Relaxed structures from a DFT study of Ga on Si's site in SiC (F-43m)

They can include metastable forms and reference structures, such as a clean host or a free molecule. Learned potentials proposed many of the starting structures, and made any amorphous part.

A periodic cell (C128GaSi127, net moment 1 μB), relaxed in HSE06:
256
Lattice="-8.6976 8.6976 8.6976 8.6976 -8.6976 8.6976 8.6976 8.6976 -8.6976" pbc="T T T"
C 7.611 7.612 -7.61
Si 8.696 6.523 -6.524
Si 6.522 8.698 -6.523
C 7.609 5.436 -5.437
Si 6.518 6.523 -4.352
Si 4.348 4.349 -4.348
C 3.263 3.263 -3.259
C 7.609 3.26 -3.261
C 5.435 5.436 -3.262
C 9.788 5.425 -3.273
C 7.604 7.611 -3.266
C 5.419 9.786 -3.279
Si 4.349 2.173 -2.173
Si 8.696 2.173 -2.174
Si 13.047 2.172 -2.174
Si 2.174 4.349 -2.174
Si 6.518 4.346 -2.174
Si 10.87 4.345 -2.174
Si 4.348 6.524 -2.174
Si 8.675 6.509 -2.188
Si 2.174 8.697 -2.174
Si 6.507 8.709 -2.186
Si 4.345 10.873 -2.179
Si 2.173 13.047 -2.174
C 3.26 1.086 -1.087
C 7.611 1.087 -1.086
C 11.958 1.087 -1.087
C 5.433 3.259 -1.086
C 9.784 3.261 -1.087
C 3.26 5.435 -1.087
C 7.604 5.432 -1.086
C 1.087 7.611 -1.086
C 5.435 7.609 -1.088
C 3.261 9.785 -1.088
C 1.087 11.959 -1.086
Si -0.001 0 0
Si 4.348 0 -0.001
Si 8.697 0 0
Si 13.046 -0.001 0
Si 2.171 2.172 0
Si 6.522 2.175 0
Si 10.871 2.173 0
Si 0 4.348 0
Si 4.34 4.342 0.001
Si 8.696 4.348 0.001
Si 2.174 6.523 0
Si 6.507 6.511 0.011
Si -0.001 8.697 0
Si 4.35 8.696 -0.002
Si 2.174 10.871 -0.001
Si -0.001 13.046 -0.001
C 3.261 -1.087 1.087
C 7.61 -1.088 1.087
C 11.958 -1.087 1.086
C 1.085 1.086 1.087
C 5.435 1.087 1.087
C 9.783 1.087 1.086
C 14.133 1.087 1.087
C -1.088 3.261 1.087
C 3.255 3.256 1.087
C 7.609 3.261 1.088
C 11.958 3.26 1.088
C 1.086 5.436 1.086
C 5.418 5.419 1.089
C 9.783 5.432 1.093
C 7.554 7.531 1.142
C 3.261 7.61 1.087
C 1.087 9.784 1.087
C 5.44 9.782 1.084
C -1.088 11.959 1.087
C 3.262 11.958 1.087
C 1.086 14.133 1.087
Si 13.046 -2.174 2.173
Si 2.174 0 2.174
Si 6.525 0.001 2.172
Si 10.869 -0.001 2.172
Si -0.001 2.174 2.175
Si 4.347 2.174 2.173
Si 8.697 2.175 2.175
Si 13.045 2.173 2.175
Si -2.174 4.35 2.175
Si 2.173 4.348 2.173
Si 6.519 4.346 2.178
Si 10.871 4.346 2.179
Si 0 6.526 2.172
Si 4.345 6.519 2.176
Si 8.686 6.511 2.19
Si -2.176 8.698 2.174
Si 2.174 8.697 2.174
Si 6.516 8.686 2.181
Si -0.002 10.87 2.172
Si 4.351 10.869 2.172
Si 2.173 13.045 2.173
C 7.61 -3.263 3.261
C 11.96 -3.259 3.263
C 1.086 -1.087 3.262
C 5.438 -1.088 3.259
C 9.783 -1.088 3.261
C 14.131 -1.087 3.259
C -1.089 1.088 3.262
C 3.26 1.088 3.26
C 7.61 1.087 3.262
C 11.953 1.086 3.256
C 1.086 3.263 3.259
C 5.433 3.258 3.264
C 9.783 3.259 3.264
C -1.087 5.442 3.256
C 3.258 5.434 3.263
C 7.608 5.419 3.278
C -3.26 7.611 3.263
C 1.087 7.611 3.261
C 5.425 7.606 3.272
C -1.088 9.784 3.262
C 3.262 9.784 3.261
C -3.259 11.961 3.264
C 1.087 11.957 3.259
Si 2.173 -2.174 4.345
Si 6.524 -2.174 4.348
Si 10.871 -2.174 4.35
Si -0.002 0.001 4.349
Si 4.355 0.006 4.342
Si 8.697 0 4.349
Si 13.038 0.001 4.342
Si -2.178 2.177 4.347
Si 2.174 2.179 4.346
Si 6.524 2.174 4.35
Si 10.87 2.173 4.348
Si -4.35 4.349 4.349
Si 4.347 4.349 4.35
Si -0.002 4.356 4.342
Si -2.174 6.524 4.348
Si 2.173 6.523 4.35
Si -0.001 8.697 4.349
Si -2.175 10.871 4.35
Si 2.173 10.87 4.348
Si -0.007 13.039 4.342
Si 8.698 -4.345 4.353
Si 8.696 4.342 4.357
Si 6.521 6.519 4.352
Si -4.343 8.698 4.357
Si 4.344 8.696 4.353
C 7.61 -5.437 5.435
C 5.437 -3.263 5.435
C 9.784 -3.259 5.439
C 3.272 -1.091 5.425
C 7.609 -1.087 5.436
C 11.957 -1.088 5.435
C 1.085 1.092 5.432
C 5.436 1.088 5.436
C 9.784 1.086 5.437
C -1.089 3.278 5.419
C 3.261 3.262 5.436
C 7.61 3.256 5.442
C 11.955 3.263 5.434
C -3.264 5.439 5.434
C 1.086 5.437 5.435
C 5.434 5.434 5.439
C 9.784 5.435 5.437
C -5.436 7.61 5.437
C -1.087 7.61 5.437
C 3.258 7.61 5.439
C 7.609 7.61 5.436
C -3.257 9.784 5.442
C 1.086 9.785 5.436
C 5.436 9.784 5.435
C 3.262 11.958 5.435
Si 6.524 -4.35 6.524
Si 4.352 -2.174 6.524
Si 8.697 -2.173 6.525
Si 2.187 0.022 6.509
Si 6.523 0 6.523
Si -0.012 2.19 6.511
Si 4.351 2.179 6.523
Si 8.697 2.172 6.526
Si 2.173 4.349 6.524
Si 6.524 4.348 6.524
Si -2.176 4.352 6.519
Si -4.35 6.524 6.523
Si -0.001 6.522 6.523
Si 4.347 6.523 6.524
Si 8.697 6.523 6.522
Si -6.524 8.697 6.522
Si -2.173 8.697 6.526
Si 2.172 8.697 6.525
Si 6.523 8.697 6.522
C 1.184 -1.185 7.513
C -1.143 1.142 7.531
C 7.61 -7.611 7.61
C 5.438 -5.439 7.61
C 9.783 -5.437 7.61
C 3.272 -3.273 7.607
C 7.609 -3.262 7.61
C 5.435 -1.087 7.611
C 3.265 1.092 7.612
C 7.609 1.086 7.612
C -3.273 3.272 7.606
C 1.087 3.262 7.609
C 5.437 3.263 7.611
C -5.44 5.439 7.611
C -1.088 5.436 7.61
C 3.262 5.437 7.61
C 7.611 5.436 7.611
C -3.262 7.61 7.611
C 1.086 7.61 7.611
C 5.436 7.611 7.61
Si 6.525 -6.526 8.699
Si 4.355 -4.356 8.704
Si 2.187 -2.188 8.72
Si 6.523 -2.174 8.698
Ga -0.042 0.041 8.739
Si 4.348 0.001 8.699
Si -2.182 2.181 8.686
Si 2.185 2.19 8.709
Si 6.522 2.174 8.698
Si 0.001 4.347 8.696
Si -4.353 4.352 8.697
Si 4.355 4.356 8.699
Si -6.525 6.524 8.697
Si -2.175 6.522 8.697
Si 2.174 6.522 8.697
Si 6.525 6.526 8.697
C 5.436 -3.261 9.786
C 3.265 -1.086 9.79
C 7.609 -1.086 9.784
C 1.166 1.142 9.84
C 5.435 1.088 9.786
C -1.085 3.257 9.782
C 3.278 3.278 9.786
C -3.262 5.435 9.785
C 1.087 5.436 9.785
C 5.441 5.442 9.784
Si 4.351 -2.175 10.877
Si 2.186 0.011 10.888
Si 0.011 2.181 10.878
Si 4.35 2.177 10.875
Si -2.173 4.346 10.87
Si 6.522 4.35 10.871
Si 2.178 4.352 10.873
Si -4.348 6.523 10.87
Si 0 6.522 10.871
C 5.433 -5.434 11.956
C 3.261 -3.262 11.96
C 1.087 -1.088 11.96
C -1.085 1.084 11.955
C 3.278 1.088 11.976
C -3.261 3.26 11.958
C 1.091 3.272 11.97
C -5.435 5.434 11.958
Si 2.173 -2.174 13.047
Si 0.001 -0.002 13.045
Si -2.173 2.172 13.044
Si 2.178 2.175 13.05
Si -4.349 4.348 13.045
C 1.087 1.087 14.133
Si 0 2.174 15.22
C 1.086 -1.087 16.308

A periodic cell (C128GaSi127, charge -1), relaxed in HSE06:
256
Lattice="-8.6976 8.6976 8.6976 8.6976 -8.6976 8.6976 8.6976 8.6976 -8.6976" pbc="T T T"
C 7.61 7.612 -7.609
Si 8.699 6.524 -6.523
Si 6.522 8.697 -6.523
C 7.61 5.436 -5.436
C 7.61 9.783 -5.437
Si 6.522 6.525 -4.351
Si 6.523 10.869 -4.351
Si 8.696 4.347 -4.348
Si 13.043 4.348 -4.346
Si 10.871 6.52 -4.346
C 7.609 3.261 -3.262
C 11.956 3.258 -3.259
C 5.436 5.441 -3.267
C 9.781 5.433 -3.259
C 3.261 7.611 -3.262
C 7.61 7.611 -3.262
C 5.435 9.784 -3.262
C 3.264 11.961 -3.259
Si 4.345 2.177 -2.175
Si 8.693 2.171 -2.17
Si 13.045 2.173 -2.172
Si 10.869 4.346 -2.172
Si 6.52 4.353 -2.179
Si 4.347 6.524 -2.176
Si 8.696 6.522 -2.172
Si 2.179 8.7 -2.17
Si 6.522 8.697 -2.174
Si 4.349 10.873 -2.172
Si 2.176 13.049 -2.172
C 7.609 1.087 -1.086
C 11.959 1.087 -1.087
C 5.434 3.277 -1.103
C 9.783 3.26 -1.086
C 14.133 3.256 -1.082
C 3.259 5.439 -1.09
C 7.609 5.436 -1.087
C 11.956 5.433 -1.084
C 1.087 7.611 -1.087
C 5.436 7.61 -1.087
C 9.779 7.611 -1.082
C 3.266 9.784 -1.082
C 1.089 11.961 -1.084
Si 0.001 0 0.001
Si 4.345 0.016 -0.003
Si 13.043 -0.001 0.001
Si 2.173 2.177 -0.003
Si 6.506 2.178 -0.003
Si 10.867 2.171 0.003
Si 15.22 2.172 0.002
Si 4.345 4.349 -0.003
Si 8.693 4.344 0.003
Si 13.045 4.347 0.001
Si 2.172 6.524 -0.001
Si 6.522 6.521 0.001
Si 10.869 6.522 0.001
Si 4.35 8.698 0.002
Si 8.694 8.697 0.002
Si 2.176 10.873 0.001
Si 0 13.048 0.001
C 5.37 1.153 1.022
C 3.262 -1.087 1.087
C 11.958 -1.088 1.087
C 1.087 1.088 1.087
C 9.783 1.087 1.087
C 14.132 1.086 1.089
C -1.088 3.261 1.088
C 3.245 3.277 1.086
C 7.609 3.26 1.087
C 11.959 3.261 1.088
C 1.081 5.441 1.088
C 5.435 5.435 1.087
C 9.784 5.436 1.088
C 3.261 7.61 1.088
C 7.608 7.61 1.088
C 1.086 9.784 1.087
C 5.437 9.785 1.089
C -1.088 11.959 1.087
C 3.261 11.959 1.088
C 1.086 14.133 1.088
Si 4.345 -2.178 2.191
Si 13.043 -2.174 2.174
Si 2.18 0 2.174
Ga 6.523 0 2.174
Si 10.865 0 2.174
Si 0.001 2.174 2.174
Si 4.345 2.178 2.158
Si 8.7 2.178 2.19
Si 13.043 2.174 2.175
Si -2.175 4.349 2.174
Si 6.522 4.342 2.174
Si 2.169 4.353 2.172
Si 10.876 4.353 2.177
Si -0.003 6.525 2.174
Si 4.349 6.521 2.174
Si 8.696 6.521 2.175
Si -2.175 8.697 2.174
Si 2.174 8.697 2.174
Si 6.522 8.697 2.174
Si -0.003 10.87 2.175
Si 4.349 10.874 2.175
Si -2.175 13.046 2.174
Si 2.169 13.041 2.177
C 7.61 -3.261 3.261
C 11.959 -3.262 3.261
C 5.37 -1.153 3.327
C 1.087 -1.088 3.262
C 9.783 -1.087 3.261
C 14.132 -1.086 3.26
C 3.262 1.087 3.261
C 11.958 1.087 3.262
C 7.675 1.153 3.327
C -3.263 3.261 3.261
C 1.086 3.261 3.261
C 5.435 3.26 3.261
C 9.8 3.277 3.263
C -1.088 5.436 3.262
C 3.261 5.436 3.261
C 7.61 5.435 3.262
C -3.261 7.612 3.262
C 1.086 7.611 3.262
C 5.437 7.61 3.26
C -1.089 9.783 3.262
C 3.261 9.785 3.261
C 7.608 9.785 3.26
C -3.262 11.959 3.262
C 1.081 11.954 3.261
C 3.245 14.118 3.263
Si 8.693 -4.344 4.345
Si 13.045 -4.347 4.348
Si 10.867 -2.171 4.345
Si 0.001 -0.001 4.348
Si 13.043 0 4.348
Si 2.178 2.171 4.345
Si 0 4.347 4.348
Si 4.351 4.344 4.345
Si -4.348 4.351 4.35
Si 2.176 6.522 4.348
Si 6.523 6.521 4.348
Si 4.35 8.697 4.346
Si 8.694 8.698 4.346
Si 2.172 10.871 4.35
Si 6.506 -2.178 4.352
Si 4.345 -0.016 4.352
Si 8.7 0.016 4.352
Si 6.539 2.178 4.352
Si 10.872 2.177 4.352
Si 8.7 4.349 4.352
Si -2.175 6.524 4.351
Si -4.349 8.698 4.351
Si -0.001 8.697 4.351
Si -2.176 10.871 4.351
C 7.609 -5.437 5.436
C 11.956 -5.434 5.433
C 9.783 -3.261 5.435
C 7.61 -1.087 5.435
C 1.086 1.087 5.436
C 5.435 1.087 5.435
C -1.088 3.256 5.431
C 3.262 3.26 5.435
C -3.262 5.436 5.436
C 1.089 5.434 5.433
C 5.436 5.436 5.436
C 9.786 5.439 5.438
C -5.437 7.611 5.436
C -1.087 7.61 5.437
C 3.266 7.611 5.431
C 7.609 7.61 5.436
C -3.263 9.785 5.437
C 1.086 9.784 5.436
C 5.436 9.785 5.436
C 5.434 -3.277 5.452
C 3.245 -1.089 5.452
C 9.8 1.088 5.451
C 7.611 3.277 5.451
Si 8.696 -6.523 6.521
Si 6.52 -4.354 6.528
Si 10.869 -4.347 6.521
Si 4.345 -2.178 6.524
Si 8.694 -2.171 6.519
Si 2.169 -0.003 6.528
Si 6.522 0 6.517
Si 0 2.173 6.521
Si 4.351 2.171 6.519
Si 8.7 2.177 6.524
Si -2.173 4.344 6.518
Si 2.176 4.346 6.521
Si 6.525 4.353 6.528
Si -4.346 6.526 6.528
Si 0.002 6.52 6.523
Si 4.349 6.522 6.521
Si 8.698 6.524 6.525
Si -2.175 8.698 6.53
Si 2.178 8.695 6.518
Si 6.522 8.697 6.523
C 7.61 -7.611 7.611
C 9.781 -5.434 7.608
C 7.609 -3.262 7.611
C 5.435 -1.088 7.61
C -1.088 1.087 7.611
C 3.261 1.087 7.611
C 7.61 1.087 7.61
C -3.262 3.261 7.61
C 1.089 3.258 7.608
C 5.436 3.262 7.611
C -5.436 5.437 7.612
C -1.087 5.42 7.595
C 3.264 5.434 7.608
C 7.609 5.441 7.616
C -7.612 7.611 7.61
C -3.262 7.61 7.612
C 1.102 7.609 7.595
C 5.435 7.611 7.611
C -5.452 9.786 7.595
Si 8.696 -4.347 8.697
Si 6.522 -2.174 8.695
Si 4.349 -0.001 8.695
Si 8.696 0 8.695
Si -2.175 2.176 8.698
Si 2.176 2.173 8.697
Si 6.523 2.174 8.695
Si 0.002 4.348 8.695
Si 4.349 4.347 8.697
Si -4.346 4.353 8.701
Si -6.519 6.526 8.701
Si -2.159 6.52 8.694
Si 2.174 6.52 8.695
Si 6.523 6.525 8.7
Si 0.003 8.681 8.694
C -1.022 7.545 9.719
C 5.436 -3.262 9.785
C 3.261 -1.087 9.785
C 7.608 -1.086 9.785
C 1.086 1.087 9.785
C 5.437 1.086 9.785
C -1.088 3.262 9.784
C 3.266 3.256 9.785
C -3.262 5.437 9.785
C 1.102 5.42 9.784
C 5.435 5.436 9.785
Si 4.35 -2.172 10.872
Si 2.174 0 10.872
Si -0.001 2.176 10.871
Si 4.35 2.172 10.872
Si 2.178 4.344 10.87
Si -2.175 4.355 10.872
Si 0.003 6.52 10.856
C 3.266 -3.256 11.959
C 1.086 -1.088 11.959
C 3.261 1.087 11.959
C -3.263 3.262 11.96
C 1.086 3.261 11.959
Si 2.176 -2.173 13.047
Si -2.176 2.176 13.046
Si 2.172 2.175 13.045
C 1.081 1.087 14.128
Si 2.169 0.002 15.216

A periodic cell (C128GaSi127, net moment 1 μB), relaxed in DD-r2SCAN (15.3% exact exchange):
256
Lattice="-8.6887 8.6887 8.6887 8.6887 -8.6887 8.6887 8.6887 8.6887 -8.6887" pbc="T T T"
C 7.603 7.604 -7.602
Si 8.688 6.517 -6.517
Si 6.516 8.689 -6.516
C 7.601 5.431 -5.431
Si 4.344 4.345 -4.343
Si 6.511 6.517 -4.347
C 3.26 3.26 -3.255
C 7.601 3.257 -3.258
C 5.429 5.43 -3.258
C 9.778 5.42 -3.269
C 7.597 7.604 -3.262
C 5.414 9.776 -3.274
Si 4.344 2.171 -2.171
Si 8.688 2.171 -2.172
Si 13.034 2.17 -2.172
Si 2.172 4.345 -2.171
Si 6.511 4.342 -2.172
Si 10.859 4.34 -2.171
Si 4.344 6.517 -2.171
Si 8.665 6.503 -2.186
Si 2.172 8.689 -2.172
Si 6.501 8.7 -2.183
Si 4.341 10.862 -2.176
Si 2.171 13.034 -2.172
C 3.257 1.085 -1.086
C 7.603 1.086 -1.084
C 11.946 1.086 -1.086
C 1.085 3.258 -1.086
C 5.428 3.256 -1.085
C 9.774 3.258 -1.085
C 3.257 5.43 -1.086
C 7.597 5.426 -1.085
C 1.086 7.603 -1.085
C 5.43 7.602 -1.087
C 3.258 9.775 -1.086
C 1.086 11.946 -1.085
Si -0.001 0 0
Si 4.344 0 0
Si 8.688 0 0
Si 13.033 -0.001 0
Si 2.169 2.17 0
Si 6.516 2.173 0
Si 10.86 2.171 0.001
Si 0 4.344 0
Si 4.336 4.338 0.001
Si 8.687 4.344 0.001
Si 2.172 6.517 0
Si 6.501 6.505 0.011
Si -0.001 8.689 0
Si 4.345 8.687 -0.001
Si 2.172 10.86 -0.001
Si -0.001 13.033 0
C 3.258 -1.086 1.087
C 7.602 -1.087 1.086
C 11.946 -1.086 1.085
C 1.084 1.085 1.087
C 5.43 1.086 1.086
C 9.773 1.086 1.085
C 14.119 1.086 1.086
C -1.087 3.258 1.086
C 3.252 3.253 1.086
C 7.601 3.258 1.087
C 11.946 3.257 1.087
C 1.085 5.431 1.085
C 5.414 5.414 1.088
C 9.773 5.426 1.092
C 7.548 7.525 1.14
C 3.258 7.602 1.087
C 1.086 9.774 1.086
C 5.434 9.772 1.083
C -1.087 11.947 1.086
C 3.259 11.946 1.086
C 1.085 14.119 1.087
Si 4.345 -2.172 2.171
Si 8.689 -2.173 2.172
Si 13.033 -2.171 2.171
Si 2.171 0 2.172
Si 6.518 0.001 2.17
Si 10.858 0 2.17
Si -0.001 2.172 2.173
Si 4.343 2.172 2.171
Si 8.688 2.173 2.172
Si 13.031 2.171 2.173
Si -2.172 4.345 2.173
Si 2.17 4.344 2.171
Si 6.513 4.342 2.176
Si 10.86 4.342 2.177
Si 0 6.519 2.17
Si 4.341 6.512 2.174
Si 8.677 6.505 2.187
Si -2.173 8.689 2.172
Si 2.172 8.688 2.172
Si 6.51 8.677 2.178
Si -0.002 10.859 2.17
Si 4.346 10.858 2.17
Si 2.171 13.032 2.171
C 7.602 -3.259 3.258
C 11.948 -3.255 3.26
C 1.085 -1.086 3.258
C 5.432 -1.087 3.256
C 9.773 -1.086 3.258
C 14.117 -1.085 3.256
C -1.087 1.087 3.259
C 3.257 1.087 3.257
C 7.602 1.086 3.258
C 11.941 1.086 3.253
C 1.085 3.26 3.256
C 5.428 3.255 3.261
C 9.773 3.256 3.26
C -1.086 5.436 3.253
C 3.254 5.429 3.26
C 7.6 5.414 3.275
C -3.257 7.603 3.26
C 1.086 7.603 3.258
C 5.42 7.598 3.269
C -1.087 9.775 3.258
C 3.258 9.775 3.258
C -3.256 11.949 3.261
C 1.086 11.945 3.256
Si 8.689 -4.341 4.348
Si 2.171 -2.171 4.341
Si 6.518 -2.172 4.343
Si 10.86 -2.171 4.345
Si -0.002 0.001 4.344
Si 4.35 0.007 4.338
Si 8.689 0 4.344
Si 13.025 0.001 4.338
Si -2.176 2.175 4.342
Si 2.171 2.177 4.342
Si 6.517 2.172 4.346
Si 10.859 2.171 4.344
Si -4.346 4.345 4.345
Si 4.343 4.344 4.345
Si -0.002 4.352 4.338
Si -2.172 6.518 4.344
Si 2.171 6.517 4.345
Si 6.515 6.512 4.348
Si -0.001 8.688 4.344
Si 4.34 8.688 4.348
Si -2.173 10.86 4.346
Si 2.171 10.859 4.343
Si -0.007 13.026 4.338
Si 8.687 4.338 4.352
Si -4.338 8.69 4.352
C 7.602 -5.431 5.43
C 5.431 -3.26 5.429
C 9.774 -3.256 5.433
C 3.268 -1.09 5.42
C 7.602 -1.086 5.431
C 11.945 -1.086 5.43
C 1.084 1.092 5.426
C 5.431 1.087 5.431
C 9.774 1.085 5.431
C -1.088 3.274 5.414
C 3.258 3.259 5.431
C 7.602 3.253 5.436
C 11.943 3.26 5.429
C -3.26 5.434 5.429
C 1.085 5.432 5.43
C 5.428 5.429 5.434
C 9.774 5.43 5.432
C -5.43 7.603 5.432
C -1.086 7.603 5.431
C 3.255 7.603 5.433
C 7.602 7.602 5.43
C -3.254 9.774 5.436
C 1.085 9.775 5.431
C 5.43 9.775 5.43
C 3.259 11.946 5.429
Si 8.689 -6.517 6.516
Si 6.518 -4.346 6.517
Si 4.348 -2.171 6.518
Si 8.688 -2.171 6.518
Si 2.185 0.023 6.503
Si 6.517 0 6.517
Si -0.012 2.187 6.506
Si 4.347 2.177 6.517
Si 8.688 2.17 6.519
Si -2.174 4.348 6.512
Si 2.171 4.345 6.518
Si 6.517 4.344 6.518
Si -4.346 6.517 6.517
Si 0 6.516 6.517
Si 4.343 6.517 6.518
Si 8.688 6.517 6.516
Si -6.517 8.689 6.516
Si -2.17 8.688 6.519
Si 2.17 8.688 6.518
Si 6.516 8.688 6.516
C 1.182 -1.183 7.506
C -1.141 1.14 7.525
C 7.602 -7.603 7.602
C 5.432 -5.433 7.602
C 3.268 -3.269 7.599
C 7.602 -3.258 7.603
C 5.43 -1.086 7.603
C 3.262 1.092 7.604
C 7.602 1.085 7.604
C -3.269 3.268 7.598
C 1.086 3.259 7.602
C 5.432 3.26 7.604
C -5.434 5.433 7.603
C -1.087 5.43 7.602
C 3.258 5.432 7.603
C 7.603 5.431 7.603
C -7.604 7.603 7.603
C -3.258 7.602 7.604
C 1.085 7.602 7.604
C 5.43 7.603 7.603
Si 6.518 -6.519 8.69
Si 4.35 -4.351 8.696
Si 2.185 -2.186 8.712
Si 6.517 -2.172 8.689
Ga -0.043 0.043 8.732
Si 4.344 0.001 8.69
Si -2.179 2.178 8.677
Si 2.183 2.187 8.7
Si 6.515 2.172 8.689
Si -4.349 4.348 8.688
Si 0.001 4.343 8.687
Si 4.35 4.352 8.69
Si -6.518 6.518 8.689
Si -2.172 6.516 8.688
Si 2.171 6.516 8.689
Si 6.518 6.519 8.689
C 5.431 -3.258 9.776
C 3.262 -1.085 9.78
C 7.602 -1.085 9.774
C 1.163 1.14 9.829
C 5.43 1.087 9.776
C -1.084 3.254 9.772
C 3.274 3.274 9.776
C -3.258 5.43 9.775
C 1.086 5.43 9.775
C 5.435 5.436 9.775
Si 4.347 -2.172 10.866
Si 2.183 0.011 10.876
Si 0.011 2.178 10.867
Si 4.346 2.175 10.864
Si -2.17 4.342 10.859
Si 2.176 4.348 10.862
Si 6.516 4.345 10.86
C 5.428 -5.428 11.944
C 3.258 -3.258 11.948
C 1.086 -1.087 11.947
C -1.084 1.083 11.943
C -3.257 3.257 11.946
C -5.43 5.429 11.946
C 3.274 1.088 11.963
C 1.09 3.268 11.957
Si 2.171 -2.171 13.033
Si 0.001 -0.002 13.032
Si -2.17 2.17 13.031
Si 2.176 2.173 13.036
Si -4.344 4.343 13.032
C 1.086 1.086 14.119
